Relaxed structures from a DFT study of one Cu atom on free-standing pristine monolayer InSe

They can include metastable forms and reference structures, such as a clean host or a free molecule. Learned potentials proposed many of the starting structures, and made any amorphous part.

A slab (CuIn32Se32, net moment 1 μB), relaxed in r2SCAN+rVV10:
65
Lattice="16.0297 0 0 -8.0149 13.8821 0 0 0 19" pbc="T T F"
Se 14.024 1.24 6.326
Se 3.934 11.527 6.323
Se 8.086 11.527 6.325
Se 2.012 1.163 6.412
Se 6.009 1.155 6.438
Se 10.006 1.163 6.413
Se 0.002 4.641 6.44
Se 4.004 4.628 6.438
Se 8.015 4.628 6.438
Se 12.017 4.641 6.439
Se -2.005 8.098 6.43
Se 1.991 8.088 6.438
Se 6.01 8.085 6.412
Se 10.027 8.089 6.439
Se -3.995 11.564 6.439
Se -0.015 11.564 6.437
In 6.009 12.725 7.337
In 0.009 2.317 7.682
In 4.008 2.315 7.709
In 8.01 2.315 7.709
In 12.01 2.316 7.682
In -2.006 5.793 7.711
In 2.007 5.783 7.723
In 6.01 5.781 7.708
In 10.013 5.782 7.723
In 4.008 9.245 7.68
In 8.01 9.245 7.682
In -4.002 9.251 7.711
In -0.009 9.251 7.711
In -6.005 12.733 7.681
In -2.004 12.73 7.723
In 1.995 12.732 7.68
In 6.012 12.726 10.097
In 0.034 2.319 10.485
In 4.023 2.324 10.502
In 7.997 2.325 10.501
In 11.986 2.319 10.486
In -2.005 5.786 10.499
In 2.003 5.785 10.514
In 6.009 5.765 10.501
In 10.017 5.784 10.513
In 4.021 9.223 10.483
In 8 9.222 10.485
In -4.007 9.255 10.499
In -0.001 9.255 10.499
In -2.004 12.726 10.514
In -5.991 12.755 10.485
In 1.981 12.754 10.484
Se 14.025 1.073 11.709
Se 4.08 11.612 11.706
Se 7.941 11.611 11.708
Se 2.014 1.165 11.78
Se 6.01 1.157 11.787
Se 10.005 1.164 11.779
Se -0.006 4.618 11.778
Se 4.005 4.629 11.788
Se 8.015 4.629 11.788
Se 12.026 4.618 11.778
Se -2.004 8.099 11.779
Se 2.01 8.108 11.777
Se 6.01 8.085 11.779
Se 10.012 8.108 11.777
Se -4.02 11.57 11.777
Se 0.011 11.57 11.778
Cu 6.008 12.726 12.677

A slab (CuIn32Se32, net moment 1 μB), relaxed in r2SCAN+rVV10:
65
Lattice="16.0297 0 0 -8.0149 13.8821 0 0 0 19" pbc="T T F"
Se 6.024 1.143 6.796
Se 10.003 1.143 6.796
Se 14.037 1.15 6.817
Se 1.99 1.151 6.819
Se -0.002 4.638 6.806
Se 4 4.649 6.794
Se 8.012 4.628 6.807
Se 12.026 4.649 6.797
Se -2.002 8.1 6.822
Se 2 8.099 6.823
Se 5.99 8.094 6.797
Se 10.037 8.094 6.794
Se -4.001 11.563 6.806
Se -0.001 11.566 6.822
Se 3.997 11.563 6.805
Se 8.013 11.585 6.82
In 4.019 2.323 8.029
In 12.01 2.322 8.028
In 8.014 9.243 8.028
In -0.002 2.333 8.072
In 8.013 2.315 8.083
In -2.004 5.789 8.091
In 2.001 5.787 8.09
In 6.01 5.785 8.083
In 10.015 5.785 8.082
In -4.006 9.254 8.091
In -0.002 9.256 8.102
In 4.002 9.255 8.091
In -5.995 12.717 8.073
In -2.003 12.723 8.091
In 2 12.723 8.091
In 5.991 12.717 8.073
In 4.075 2.353 10.818
In 11.954 2.353 10.817
In 8.014 9.176 10.817
In 8.014 2.31 10.877
In -0.002 2.416 10.863
In -2.012 5.793 10.883
In 2.009 5.791 10.883
In 6.004 5.786 10.878
In 10.019 5.787 10.876
In -4.005 9.244 10.884
In 4.002 9.244 10.884
In -0.001 9.254 10.892
In -5.924 12.674 10.864
In -1.995 12.726 10.884
In 1.991 12.727 10.884
In 5.92 12.674 10.864
Se 8.012 4.628 12.143
Cu 0 0 12.193
Se 2.056 1.189 12.205
Se 6.006 1.159 12.154
Se 10.022 1.16 12.155
Se 13.971 1.187 12.206
Se 4.006 4.622 12.156
Se 12.019 4.622 12.154
Se -0.002 4.66 12.194
Se -2.008 8.097 12.167
Se 2.005 8.095 12.166
Se 6.015 8.1 12.155
Se 10.012 8.1 12.156
Se 8.012 11.506 12.205
Se -3.981 11.551 12.194
Se -0.002 11.571 12.167
Se 3.976 11.551 12.194

A slab (CuIn32Se32, net moment 1 μB), relaxed in r2SCAN+rVV10:
65
Lattice="16.0297 0 0 -8.0149 13.8821 0 0 0 19" pbc="T T F"
Se 14.023 1.158 6.497
Se -2.005 8.104 7.149
Se -4.004 11.566 7.15
Se -0.006 11.566 7.149
Se 1.987 1.155 7.168
Se 6.009 1.163 7.167
Se 10.032 1.155 7.168
Se -0.011 4.615 7.168
Se 4.006 4.628 7.156
Se 8.013 4.628 7.155
Se 12.031 4.616 7.168
Se 2.007 8.095 7.168
Se 6.01 8.098 7.156
Se 10.012 8.096 7.167
Se 4.012 11.583 7.168
Se 8.008 11.583 7.168
In -0.205 2.196 8.224
In 12.224 2.197 8.225
In 6.01 12.96 8.225
In 3.993 2.32 8.437
In 8.026 2.32 8.437
In -2.005 5.793 8.425
In 2.001 5.77 8.437
In 6.01 5.785 8.434
In 10.018 5.77 8.437
In -4.009 9.255 8.43
In -0.001 9.255 8.431
In 4.018 9.264 8.437
In 8.001 9.264 8.437
In -6.005 12.721 8.425
In -2.005 12.726 8.43
In 1.995 12.721 8.425
Cu 14.027 1.157 9.95
In 4.017 2.317 11.22
In 8.003 2.318 11.22
In 0.081 2.362 11.162
In 11.941 2.36 11.162
In -2.005 5.807 11.203
In 2.011 5.792 11.221
In 6.01 5.785 11.224
In 10.008 5.792 11.22
In 4.004 9.244 11.22
In 8.016 9.244 11.22
In -4.004 9.258 11.218
In -0.006 9.258 11.219
In 6.01 12.631 11.162
In -5.993 12.715 11.204
In -2.005 12.72 11.218
In 1.983 12.714 11.203
Se 14.026 1.157 12.448
Se 2.01 1.143 12.48
Se 10.01 1.143 12.478
Se 6.01 1.153 12.499
Se -0.01 4.642 12.48
Se 4.006 4.628 12.503
Se 8.013 4.628 12.503
Se 12.029 4.64 12.478
Se -2.005 8.103 12.502
Se 1.999 8.101 12.5
Se 6.01 8.098 12.503
Se 10.021 8.1 12.499
Se -4.004 11.566 12.501
Se -0.006 11.566 12.501
Se 3.99 11.569 12.48
Se 8.03 11.569 12.479

A slab (CuIn32Se32, net moment 1 μB), relaxed in r2SCAN+rVV10:
65
Lattice="16.0297 0 0 -8.0149 13.8821 0 0 0 19" pbc="T T F"
Se 2.038 1.179 6.767
Se 6.013 1.158 6.843
Se 10.013 1.159 6.843
Se 13.988 1.179 6.768
Se 4.008 4.632 6.844
Se 8.012 4.628 6.828
Se 12.018 4.632 6.844
Se -2.002 8.1 6.832
Se 1.999 8.1 6.832
Se 6.008 8.094 6.843
Se 10.019 8.095 6.841
Se 8.013 11.529 6.767
Se 0 11.566 6.832
Se -0.002 4.637 6.853
Se -4 11.564 6.852
Se 3.998 11.564 6.852
In -0.002 2.278 8.064
In 4.005 2.314 8.112
In 8.013 2.321 8.115
In 12.021 2.314 8.112
In -2.011 5.793 8.118
In 2.007 5.793 8.117
In 6.015 5.782 8.116
In 10.01 5.782 8.113
In -4.005 9.246 8.117
In 4.002 9.247 8.117
In -0.001 9.256 8.114
In 8.013 9.258 8.11
In -6.042 12.744 8.063
In -1.994 12.727 8.118
In 1.993 12.727 8.118
In 6.041 12.745 8.064
Cu 16.028 0 9.507
In -0.001 2.292 10.939
In 4.005 2.313 10.902
In 8.014 2.321 10.899
In 12.022 2.313 10.902
In -2.011 5.794 10.902
In 2.007 5.793 10.9
In 6.015 5.781 10.9
In 10.011 5.781 10.898
In -4.003 9.245 10.9
In 4.001 9.245 10.9
In -0.001 9.254 10.904
In 8.014 9.257 10.9
In -6.032 12.736 10.94
In -1.994 12.725 10.901
In 1.992 12.725 10.901
In 6.028 12.736 10.941
Se 2.032 1.174 12.232
Se 6.013 1.158 12.172
Se 10.014 1.159 12.172
Se 13.995 1.174 12.233
Se -0.002 4.641 12.17
Se 4.009 4.63 12.173
Se 8.013 4.628 12.185
Se 12.017 4.63 12.172
Se -2.002 8.1 12.187
Se 2 8.099 12.187
Se 6.01 8.095 12.171
Se 10.017 8.094 12.171
Se 8.014 11.535 12.233
Se -3.998 11.562 12.168
Se -0.001 11.565 12.186
Se 3.994 11.562 12.169
